Relaxed structures: Cmc21 Si2N2O(010) on R-3 CaPtF6(01-12)

2 cells of Si2N2O(010) on 3 of CaPtF6(01-12), with [001] along [2-1-10]; the film is strained by +4.5% and −2.3% in the plane and −0.3% along its normal. The learned potential PET-MAD placed the film on the substrate, for up to three pairs of terminations. DFT then relaxed up to 6 Å on each side of the interface, with the rest of the substrate held and the rest of the film rigid, and the same atoms of each slab alone.

The interface (15 Ca, 90 F, 56 N, 28 O, 15 Pt and 56 Si atoms), relaxed in r2SCAN+rVV10:
260
Lattice="5.0675 0 0 0 17.3325 0 0 0 51.2" pbc="T T F"
F 3.464 0.217 6.729
F 3.464 5.995 6.729
F 3.464 11.773 6.729
F 1.885 3.914 7.746
F 1.885 9.692 7.746
F 1.885 15.469 7.746
F 1.065 0.809 7.798
F 1.065 6.587 7.798
F 1.065 12.364 7.798
Pt 2.625 5.602 8.393
Pt 2.625 11.379 8.393
Pt 2.625 17.157 8.393
Ca 0.141 2.684 8.521
Ca 0.141 8.461 8.521
Ca 0.141 14.239 8.521
F 3.348 1.51 9.036
F 4.182 4.605 8.975
F 3.348 7.287 9.036
F 4.182 10.383 8.975
F 3.348 13.065 9.036
F 4.182 16.16 8.975
F 1.783 5.184 10.132
F 1.783 10.961 10.132
F 1.783 16.739 10.132
F 0.885 2.327 10.555
F 0.885 8.105 10.555
F 0.885 13.882 10.555
F 4.359 0.303 11.627
F 3.521 2.965 11.588
F 4.359 6.08 11.627
F 3.521 8.743 11.588
F 4.359 11.858 11.627
F 3.521 14.52 11.588
Pt 0 1.999 12.254
Ca 2.534 4.888 12.254
Pt 0 7.776 12.254
Ca 2.534 10.665 12.254
Pt 0 13.554 12.254
Ca 2.534 16.443 12.254
F 1.564 1.044 12.913
F 0.708 3.704 12.872
F 1.564 6.822 12.913
F 0.708 9.482 12.872
F 1.564 12.599 12.913
F 0.708 15.259 12.872
F 4.212 1.666 13.971
F 4.212 7.443 13.971
F 4.212 13.22 13.971
F 3.389 4.555 14.321
F 3.389 10.332 14.321
F 3.389 16.11 14.321
F 1.825 2.516 15.419
F 0.97 5.176 15.379
F 1.825 8.294 15.419
F 0.97 10.954 15.379
F 1.825 14.071 15.419
F 0.97 16.731 15.379
Ca 0 1.333 16.038
Pt 2.534 4.221 16.038
Ca 0 7.11 16.038
Pt 2.534 9.999 16.038
Ca 0 12.888 16.038
Pt 2.534 15.776 16.038
F 3.242 0.149 16.657
F 4.098 3.267 16.697
F 3.242 5.926 16.657
F 4.098 9.044 16.697
F 3.242 11.704 16.657
F 4.098 14.822 16.697
F 1.678 3.888 17.755
F 1.678 9.665 17.755
F 1.678 15.443 17.755
F 0.856 1 18.105
F 0.856 6.777 18.105
F 0.856 12.555 18.105
F 3.504 1.621 19.163
F 4.359 4.739 19.204
F 3.504 7.398 19.163
F 4.359 10.516 19.204
F 3.504 13.176 19.163
F 4.359 16.294 19.204
Pt 5.066 0.653 19.815
Ca 2.533 3.565 19.794
Pt 0.008 6.45 19.822
Ca 2.528 9.37 19.773
Pt 5.059 12.212 19.839
Ca 2.508 15.071 19.753
F 0.69 2.385 20.361
F 1.598 5.511 20.425
F 0.712 8.147 20.429
F 1.559 17.018 20.416
F 1.555 11.257 20.466
F 0.692 13.919 20.461
F 4.24 0.308 21.541
F 4.217 11.848 21.517
F 4.299 6.133 21.561
F 3.185 8.688 21.816
F 3.125 14.93 21.899
F 0.639 3.935 22.579
F 1.506 1.248 22.713
Pt 2.265 2.991 23.027
F 0.938 9.893 23.109
F 1.547 12.795 23.078
F 3.057 4.724 23.307
F 1.593 7.15 23.378
F 0.869 15.526 23.386
Pt 2.497 8.844 23.569
Pt 2.451 14.426 23.59
F 3.893 2.161 23.664
Ca 4.92 0.215 23.834
Ca 4.943 5.713 23.811
F 3.335 10.571 23.794
F 4.046 13.372 23.794
F 4.029 7.799 24.158
F 3.31 16.025 24.276
Ca 0.086 11.597 24.539
F 1.715 0.815 25.25
F 1.587 4.949 25.303
F 1.802 9.092 25.436
F 1.765 13.884 25.403
O 2.014 11.527 26.203
N 4.124 0.73 26.406
N 4.061 5.076 26.386
Si 2.546 1.271 26.564
O 2.397 2.884 26.597
Si 2.498 4.5 26.568
N 4.207 9.865 26.566
N 4.191 13.206 26.593
Si 2.574 10.032 26.663
Si 2.56 13.026 26.673
O 4.985 7.326 27.414
O 4.986 15.762 27.406
Si 4.992 0.045 27.678
Si 4.957 5.71 27.673
Si 5.003 8.929 27.719
Si 4.995 14.16 27.723
N 1.616 0.549 27.848
N 1.578 5.2 27.864
N 1.643 9.367 27.931
N 1.635 13.716 27.931
N 4.186 0.418 29.212
N 4.163 5.324 29.208
Si 2.463 0.117 29.316
Si 2.442 5.636 29.32
N 4.19 9.12 29.262
N 4.188 13.974 29.268
Si 2.48 8.811 29.357
Si 2.477 14.276 29.355
O 2.214 7.227 29.538
O 2.213 15.861 29.533
O 4.806 2.875 30.127
O 4.84 11.545 30.145
Si 5 1.299 30.466
Si 4.992 4.453 30.463
Si 5.013 9.978 30.5
Si 5.013 13.111 30.501
N 1.652 0.942 30.618
N 1.641 4.813 30.623
N 1.651 9.609 30.648
N 1.65 13.48 30.647
N 4.184 0.982 31.979
N 4.185 4.772 31.979
N 4.184 9.648 31.979
N 4.185 13.439 31.979
Si 2.471 1.318 32.117
Si 2.472 4.437 32.116
Si 2.471 9.985 32.117
Si 2.472 13.103 32.116
O 2.247 2.878 32.476
O 2.247 11.544 32.476
O 4.781 7.21 32.866
O 4.781 15.876 32.866
Si 5.005 0.103 33.225
Si 5.005 5.651 33.226
Si 5.005 8.77 33.225
Si 5.005 14.317 33.226
N 1.651 0.439 33.364
N 1.651 5.316 33.362
N 1.651 9.105 33.364
N 1.651 13.982 33.362
N 4.185 0.439 34.717
N 4.184 5.315 34.717
N 4.185 9.105 34.717
N 4.184 13.981 34.717
Si 2.472 0.104 34.853
Si 2.471 5.652 34.854
Si 2.472 8.77 34.853
Si 2.471 14.318 34.854
O 2.247 7.211 35.214
O 2.247 15.877 35.214
O 4.781 2.877 35.604
O 4.781 11.543 35.604
Si 5.005 1.318 35.964
Si 5.005 4.436 35.963
Si 5.005 9.984 35.964
Si 5.005 13.103 35.963
N 1.651 0.983 36.1
N 1.651 4.772 36.101
N 1.651 9.649 36.1
N 1.651 13.439 36.101
N 4.184 0.982 37.454
N 4.185 4.772 37.454
N 4.184 9.648 37.454
N 4.185 13.439 37.454
Si 2.471 1.318 37.592
Si 2.472 4.437 37.591
Si 2.471 9.985 37.592
Si 2.472 13.103 37.591
O 2.247 2.878 37.951
O 2.247 11.544 37.951
O 4.781 7.21 38.342
O 4.781 15.876 38.342
Si 5.005 0.103 38.701
Si 5.005 5.651 38.702
Si 5.005 8.77 38.701
Si 5.005 14.317 38.702
N 1.651 0.439 38.839
N 1.651 5.316 38.837
N 1.651 9.105 38.839
N 1.651 13.982 38.837
N 4.186 0.474 40.186
N 4.185 5.281 40.186
N 4.186 9.14 40.186
N 4.185 13.947 40.186
Si 2.472 0.118 40.331
Si 2.471 5.635 40.331
Si 2.472 8.785 40.331
Si 2.471 14.301 40.331
O 2.29 7.21 40.681
O 2.29 15.876 40.681
O 4.721 2.877 41.278
O 4.721 11.543 41.278
Si 5.005 1.301 41.468
Si 5.007 4.452 41.465
Si 5.005 9.968 41.468
Si 5.007 13.119 41.465
N 1.652 1.007 41.561
N 1.654 4.745 41.562
N 1.652 9.673 41.561
N 1.654 13.412 41.562
N 4.157 0.794 42.936
N 4.156 4.96 42.933
N 4.157 9.461 42.936
N 4.156 13.626 42.933
Si 2.45 1.272 43.124
Si 2.451 4.48 43.124
Si 2.45 9.938 43.124
Si 2.451 13.146 43.124
O 2.451 2.876 43.403
O 2.451 11.542 43.403
Si 0.122 5.784 43.991
Si 0.124 8.633 43.99
Si 0.122 14.45 43.991
Si 0.124 17.3 43.99
N 1.648 0.363 44.273
N 1.647 5.391 44.271
N 1.648 9.029 44.273
N 1.647 14.057 44.271
O 4.584 7.209 44.488
O 4.584 15.875 44.488

The strained slab of Cmc21 Si2N2O(010) alone (56 N, 28 O and 56 Si atoms), relaxed in r2SCAN+rVV10:
140
Lattice="5.0675 0 0 0 17.3325 0 0 0 32" pbc="T T F"
O 2.073 2.874 6.914
O 2.073 11.54 6.914
N 4.174 1.018 7.114
N 4.174 4.729 7.113
N 4.174 9.684 7.114
N 4.174 13.395 7.113
Si 2.661 1.443 7.413
Si 2.661 4.304 7.412
Si 2.661 10.11 7.413
Si 2.662 12.97 7.412
O 5.011 7.207 8
O 5.011 15.873 8
Si 4.987 0.142 8.282
Si 4.987 5.605 8.281
Si 4.987 8.808 8.282
Si 4.987 14.271 8.281
N 1.626 0.63 8.477
N 1.627 5.118 8.476
N 1.626 9.297 8.477
N 1.627 13.784 8.476
N 4.191 0.412 9.843
N 4.192 5.335 9.843
N 4.191 9.078 9.843
N 4.192 14.001 9.843
Si 2.477 0.115 9.942
Si 2.477 5.632 9.941
Si 2.477 8.781 9.942
Si 2.477 14.299 9.941
O 2.186 7.207 10.13
O 2.186 15.873 10.13
O 4.816 2.874 10.716
O 4.816 11.54 10.716
Si 5.009 1.302 11.076
Si 5.009 4.446 11.076
Si 5.009 9.968 11.076
Si 5.01 13.112 11.076
N 1.656 0.947 11.22
N 1.657 4.799 11.22
N 1.656 9.613 11.22
N 1.657 13.466 11.22
N 4.191 0.978 12.571
N 4.191 4.768 12.571
N 4.191 9.644 12.571
N 4.191 13.434 12.571
Si 2.477 1.314 12.709
Si 2.478 4.433 12.708
Si 2.477 9.98 12.709
Si 2.478 13.099 12.708
O 2.253 2.874 13.068
O 2.253 11.54 13.068
O 4.787 7.206 13.458
O 4.787 15.872 13.458
Si 5.011 0.099 13.817
Si 5.011 5.647 13.818
Si 5.011 8.765 13.817
Si 5.011 14.313 13.818
N 1.657 0.435 13.956
N 1.658 5.312 13.954
N 1.657 9.101 13.956
N 1.658 13.978 13.954
N 4.191 0.435 15.309
N 4.191 5.311 15.309
N 4.191 9.101 15.309
N 4.191 13.977 15.309
Si 2.478 0.1 15.445
Si 2.477 5.647 15.446
Si 2.478 8.766 15.445
Si 2.477 14.314 15.446
O 2.253 7.207 15.806
O 2.253 15.873 15.806
O 4.787 2.873 16.196
O 4.787 11.539 16.196
Si 5.011 1.314 16.556
Si 5.011 4.432 16.555
Si 5.011 9.98 16.556
Si 5.011 13.099 16.555
N 1.658 0.979 16.692
N 1.657 4.768 16.693
N 1.658 9.645 16.692
N 1.657 13.434 16.693
N 4.191 0.978 18.046
N 4.191 4.768 18.046
N 4.191 9.644 18.046
N 4.191 13.434 18.046
Si 2.477 1.314 18.184
Si 2.478 4.433 18.183
Si 2.477 9.98 18.184
Si 2.478 13.099 18.183
O 2.253 2.874 18.543
O 2.253 11.54 18.543
O 4.787 7.206 18.934
O 4.787 15.872 18.934
Si 5.011 0.099 19.293
Si 5.011 5.647 19.294
Si 5.011 8.765 19.293
Si 5.011 14.313 19.294
N 1.657 0.435 19.431
N 1.658 5.312 19.429
N 1.657 9.101 19.431
N 1.658 13.978 19.429
N 4.192 0.47 20.778
N 4.192 5.277 20.778
N 4.192 9.136 20.778
N 4.192 13.943 20.778
Si 2.478 0.114 20.923
Si 2.477 5.63 20.923
Si 2.478 8.781 20.923
Si 2.477 14.297 20.923
O 2.296 7.206 21.273
O 2.296 15.872 21.273
O 4.728 2.873 21.87
O 4.728 11.539 21.87
Si 5.011 1.297 22.06
Si 5.013 4.448 22.057
Si 5.011 9.963 22.06
Si 5.013 13.115 22.057
N 1.659 1.003 22.153
N 1.66 4.741 22.153
N 1.659 9.669 22.153
N 1.66 13.408 22.153
N 4.163 0.79 23.528
N 4.162 4.956 23.525
N 4.163 9.457 23.528
N 4.162 13.622 23.525
Si 2.456 1.268 23.716
Si 2.457 4.476 23.716
Si 2.456 9.934 23.716
Si 2.457 13.142 23.716
O 2.458 2.872 23.995
O 2.458 11.538 23.995
Si 0.129 5.78 24.583
Si 0.131 8.629 24.582
Si 0.129 14.446 24.583
Si 0.131 17.296 24.582
N 1.654 0.359 24.865
N 1.654 5.387 24.863
N 1.654 9.025 24.865
N 1.654 14.053 24.863
O 4.59 7.204 25.079
O 4.59 15.871 25.079

The interface (15 Ca, 90 F, 56 N, 28 O, 15 Pt and 56 Si atoms), relaxed in r2SCAN+rVV10:
260
Lattice="5.0675 0 0 0 17.3325 0 0 0 51.2" pbc="T T F"
F 3.464 0.217 6.585
F 3.464 5.995 6.585
F 3.464 11.773 6.585
F 1.885 3.914 7.602
F 1.885 9.692 7.602
F 1.885 15.469 7.602
F 1.065 0.809 7.654
F 1.065 6.587 7.654
F 1.065 12.364 7.654
Pt 2.625 5.602 8.249
Pt 2.625 11.379 8.249
Pt 2.625 17.157 8.249
Ca 0.141 2.684 8.377
Ca 0.141 8.461 8.377
Ca 0.141 14.239 8.377
F 4.182 4.605 8.831
F 4.182 10.383 8.831
F 4.182 16.16 8.831
F 3.348 1.51 8.892
F 3.348 7.287 8.892
F 3.348 13.065 8.892
F 1.783 5.184 9.988
F 1.783 10.961 9.988
F 1.783 16.739 9.988
F 0.885 2.327 10.411
F 0.885 8.105 10.411
F 0.885 13.882 10.411
F 3.521 2.965 11.444
F 3.521 8.743 11.444
F 3.521 14.52 11.444
F 4.359 0.303 11.483
F 4.359 6.08 11.483
F 4.359 11.858 11.483
Pt 0 1.999 12.11
Ca 2.534 4.888 12.11
Pt 0 7.776 12.11
Ca 2.534 10.665 12.11
Pt 0 13.554 12.11
Ca 2.534 16.443 12.11
F 0.708 3.704 12.728
F 0.708 9.482 12.728
F 0.708 15.259 12.728
F 1.564 1.044 12.769
F 1.564 6.822 12.769
F 1.564 12.599 12.769
F 4.212 1.666 13.827
F 4.212 7.443 13.827
F 4.212 13.22 13.827
F 3.389 4.555 14.177
F 3.389 10.332 14.177
F 3.389 16.11 14.177
F 0.97 5.176 15.235
F 0.97 10.954 15.235
F 0.97 16.731 15.235
F 1.825 2.516 15.275
F 1.825 8.294 15.275
F 1.825 14.071 15.275
Ca 0 1.333 15.894
Pt 2.534 4.221 15.894
Ca 0 7.11 15.894
Pt 2.534 9.999 15.894
Ca 0 12.888 15.894
Pt 2.534 15.776 15.894
F 3.242 0.149 16.513
F 3.242 5.926 16.513
F 3.242 11.704 16.513
F 4.098 3.267 16.553
F 4.098 9.044 16.553
F 4.098 14.822 16.553
F 1.678 3.888 17.611
F 1.678 9.665 17.611
F 1.678 15.443 17.611
F 0.856 1 17.961
F 0.856 6.777 17.961
F 0.856 12.555 17.961
F 3.504 1.621 19.019
F 3.504 7.398 19.019
F 3.504 13.176 19.019
F 4.359 4.739 19.06
F 4.359 10.516 19.06
F 4.359 16.294 19.06
Ca 2.521 9.336 19.602
Ca 2.514 15.113 19.599
Pt 5.064 0.668 19.666
Ca 2.532 3.544 19.693
Pt 0.007 6.437 19.686
Pt 0.012 12.216 19.688
F 0.68 2.383 20.25
F 1.582 5.503 20.308
F 0.725 8.136 20.289
F 1.592 11.271 20.291
F 0.732 13.912 20.295
F 1.552 17.031 20.301
F 4.23 0.357 21.383
F 4.342 11.857 21.445
F 4.322 6.088 21.456
F 3.3 8.61 21.582
F 3.421 14.954 21.638
F 3.417 3.455 21.751
F 1.872 1.349 22.65
F 0.997 9.739 22.691
F 1.829 12.884 22.761
F 1.106 4.035 22.957
F 1.665 7.045 23.049
F 1.081 15.572 22.961
Pt 2.539 8.749 23.31
Pt 2.674 14.541 23.328
Ca 0.102 0.274 23.428
Pt 2.746 3.133 23.544
F 3.341 10.491 23.543
Ca 4.94 5.705 23.669
F 4.301 13.571 23.662
Ca 0.187 11.612 23.753
F 4.443 2.303 23.981
F 4.064 7.768 24.009
F 3.518 16.141 23.994
F 1.768 5.424 25.049
F 1.714 0.463 25.061
F 1.883 14.073 25.129
F 1.81 9.02 25.166
O 2.164 2.918 25.547
O 1.839 11.562 25.672
Si 2.464 1.327 26.189
Si 2.501 4.496 26.161
N 4.117 4.883 26.165
N 4.064 0.925 26.279
Si 2.461 10.144 26.304
Si 2.459 12.98 26.309
N 4.102 10.06 26.35
N 4.097 13.027 26.373
N 1.568 1.072 27.618
Si 4.92 4.493 27.621
N 1.596 4.762 27.581
N 1.564 9.655 27.649
N 1.558 13.487 27.646
Si 4.897 1.341 27.68
Si 4.923 10.082 27.828
Si 4.924 13.041 27.84
O 4.713 2.926 27.989
O 2.16 7.206 28.494
O 4.968 11.559 28.515
O 2.174 15.942 28.495
Si 2.408 5.643 28.845
Si 2.398 0.175 28.855
Si 2.399 8.759 28.88
Si 2.399 14.385 28.877
N 4.11 0.517 29.005
N 4.125 5.318 28.957
N 4.104 9.093 29.003
N 4.102 14.04 29.004
N 1.581 0.485 30.349
N 1.585 5.313 30.334
N 1.58 9.114 30.366
N 1.58 14.027 30.363
Si 4.939 0.148 30.481
Si 4.939 5.652 30.461
Si 4.933 8.777 30.495
Si 4.932 14.359 30.494
O 4.725 7.212 30.843
O 4.72 15.921 30.849
O 2.189 2.904 31.245
O 2.188 11.571 31.234
Si 2.404 1.345 31.599
Si 2.404 4.464 31.598
Si 2.404 10.012 31.599
Si 2.404 13.13 31.598
N 4.118 1.011 31.735
N 4.117 4.8 31.736
N 4.118 9.677 31.735
N 4.117 13.466 31.736
N 1.583 1.01 33.089
N 1.584 4.8 33.089
N 1.583 9.676 33.089
N 1.584 13.466 33.089
Si 4.937 1.346 33.227
Si 4.938 4.465 33.226
Si 4.937 10.012 33.227
Si 4.938 13.131 33.226
O 4.713 2.906 33.586
O 4.713 11.572 33.586
O 2.179 7.238 33.976
O 2.179 15.904 33.976
Si 2.404 0.131 34.335
Si 2.404 5.679 34.336
Si 2.404 8.797 34.335
Si 2.404 14.345 34.336
N 4.117 0.467 34.474
N 4.118 5.344 34.472
N 4.117 9.133 34.474
N 4.118 14.01 34.472
N 1.584 0.467 35.827
N 1.583 5.343 35.827
N 1.584 9.133 35.827
N 1.583 14.009 35.827
Si 4.938 0.132 35.963
Si 4.937 5.679 35.964
Si 4.938 8.798 35.963
Si 4.937 14.345 35.964
O 4.713 7.239 36.323
O 4.713 15.905 36.323
O 2.179 2.905 36.714
O 2.179 11.571 36.714
Si 2.404 1.345 37.074
Si 2.404 4.464 37.073
Si 2.404 10.012 37.074
Si 2.404 13.13 37.073
N 4.118 1.011 37.21
N 4.117 4.8 37.211
N 4.118 9.677 37.21
N 4.117 13.466 37.211
N 1.583 1.01 38.564
N 1.584 4.8 38.564
N 1.583 9.676 38.564
N 1.584 13.466 38.564
Si 4.937 1.346 38.702
Si 4.938 4.465 38.701
Si 4.937 10.012 38.702
Si 4.938 13.131 38.701
O 4.713 2.906 39.061
O 4.713 11.572 39.061
O 2.208 7.238 39.448
O 2.208 15.904 39.448
Si 2.403 0.135 39.812
Si 2.404 5.675 39.813
Si 2.403 8.801 39.812
Si 2.404 14.341 39.813
N 4.112 0.482 39.955
N 4.114 5.33 39.953
N 4.112 9.148 39.955
N 4.114 13.996 39.953
N 1.575 0.463 41.296
N 1.575 5.349 41.296
N 1.575 9.129 41.296
N 1.575 14.016 41.296
Si 4.944 0.117 41.425
Si 4.943 5.694 41.425
Si 4.944 8.783 41.425
Si 4.943 14.361 41.425
O 4.689 7.239 41.779
O 4.689 15.905 41.779
O 2.372 2.906 41.994
O 2.372 11.573 41.994
Si 2.369 1.372 42.557
Si 2.37 4.442 42.557
Si 2.369 10.038 42.557
Si 2.37 13.108 42.557
N 4.083 0.963 42.704
N 4.083 4.848 42.702
N 4.083 9.629 42.704
N 4.083 13.514 42.702
Si 0.003 1.575 43.9
Si 0.005 4.235 43.897
Si 0.003 10.241 43.9
Si 0.005 12.901 43.897
N 1.555 1.204 44.005
N 1.556 4.605 44.007
N 1.555 9.871 44.005
N 1.556 13.271 44.007
O 4.429 2.906 44.609
O 4.429 11.573 44.609

The strained slab of Cmc21 Si2N2O(010) alone (56 N, 28 O and 56 Si atoms), relaxed in r2SCAN+rVV10:
140
Lattice="5.0675 0 0 0 17.3325 0 0 0 32" pbc="T T F"
O 1.949 2.908 6.54
O 1.949 11.575 6.54
N 4.131 1.19 7.129
N 4.13 4.627 7.13
N 4.131 9.857 7.13
N 4.13 13.293 7.13
Si 2.583 1.574 7.246
Si 2.583 4.243 7.246
Si 2.583 10.24 7.246
Si 2.583 12.909 7.246
N 1.59 0.962 8.441
N 1.59 4.854 8.441
N 1.59 9.628 8.441
N 1.59 13.521 8.441
Si 4.941 1.371 8.579
Si 4.94 4.446 8.58
Si 4.941 10.037 8.579
Si 4.94 13.112 8.58
O 4.945 2.908 9.131
O 4.945 11.575 9.132
O 2.192 7.241 9.362
O 2.192 15.908 9.362
Si 2.448 0.12 9.722
Si 2.448 5.696 9.721
Si 2.448 8.786 9.722
Si 2.448 14.363 9.722
N 4.147 0.468 9.849
N 4.147 9.134 9.849
N 4.147 5.349 9.85
N 4.147 14.015 9.85
N 1.618 0.489 11.193
N 1.618 5.328 11.193
N 1.618 9.155 11.193
N 1.618 13.994 11.193
Si 4.974 0.14 11.335
Si 4.974 5.677 11.336
Si 4.974 8.806 11.335
Si 4.974 14.343 11.336
O 4.779 7.241 11.7
O 4.779 15.908 11.7
O 2.23 2.908 12.093
O 2.23 11.574 12.093
Si 2.444 4.468 12.45
Si 2.444 13.134 12.45
Si 2.444 1.349 12.45
Si 2.444 10.015 12.45
N 4.158 1.014 12.586
N 4.158 4.803 12.588
N 4.158 9.68 12.586
N 4.158 13.47 12.588
N 1.624 1.013 13.941
N 1.624 4.803 13.941
N 1.624 9.679 13.941
N 1.624 13.47 13.941
Si 4.977 1.349 14.078
Si 4.978 4.468 14.077
Si 4.977 10.016 14.078
Si 4.978 13.134 14.077
O 4.754 2.909 14.438
O 4.754 11.575 14.438
O 2.22 7.241 14.828
O 2.22 15.907 14.828
Si 2.444 0.134 15.187
Si 2.444 5.682 15.188
Si 2.444 8.801 15.187
Si 2.444 14.348 15.188
N 4.158 0.47 15.326
N 4.158 5.347 15.324
N 4.158 9.137 15.326
N 4.158 14.013 15.324
N 1.624 0.47 16.678
N 1.624 5.346 16.678
N 1.624 9.137 16.678
N 1.624 14.012 16.678
Si 4.978 0.135 16.815
Si 4.977 5.683 16.816
Si 4.978 8.801 16.815
Si 4.977 14.349 16.816
O 4.754 7.242 17.175
O 4.754 15.908 17.175
O 2.22 2.908 17.566
O 2.22 11.574 17.566
Si 2.444 1.349 17.926
Si 2.444 4.468 17.925
Si 2.444 10.015 17.926
Si 2.444 13.134 17.925
N 4.158 1.014 18.061
N 4.158 4.803 18.063
N 4.158 9.68 18.061
N 4.158 13.47 18.063
N 1.624 1.013 19.416
N 1.624 4.803 19.416
N 1.624 9.679 19.416
N 1.624 13.47 19.416
Si 4.977 1.349 19.554
Si 4.978 4.468 19.553
Si 4.977 10.016 19.554
Si 4.978 13.134 19.553
O 4.754 2.909 19.913
O 4.754 11.575 19.913
O 2.248 7.241 20.299
O 2.248 15.907 20.299
Si 2.443 0.138 20.664
Si 2.444 5.678 20.665
Si 2.443 8.804 20.664
Si 2.444 14.344 20.665
N 4.153 0.485 20.806
N 4.154 5.333 20.805
N 4.153 9.152 20.806
N 4.154 13.999 20.805
N 1.616 0.466 22.147
N 1.615 5.353 22.148
N 1.616 9.132 22.147
N 1.615 14.019 22.148
Si 4.984 0.12 22.277
Si 4.983 5.697 22.277
Si 4.984 8.786 22.277
Si 4.983 14.364 22.277
O 4.729 7.242 22.63
O 4.729 15.908 22.63
O 2.412 2.91 22.846
O 2.412 11.576 22.846
Si 2.409 1.375 23.409
Si 2.41 4.445 23.409
Si 2.409 10.041 23.409
Si 2.41 13.111 23.409
N 4.123 0.966 23.556
N 4.124 4.851 23.554
N 4.123 9.632 23.556
N 4.124 13.517 23.554
Si 0.045 4.238 24.749
Si 0.045 12.905 24.749
Si 0.043 1.578 24.752
Si 0.043 10.244 24.752
N 1.595 1.208 24.857
N 1.597 4.608 24.859
N 1.595 9.874 24.857
N 1.597 13.274 24.859
O 4.47 2.91 25.461
O 4.47 11.576 25.461
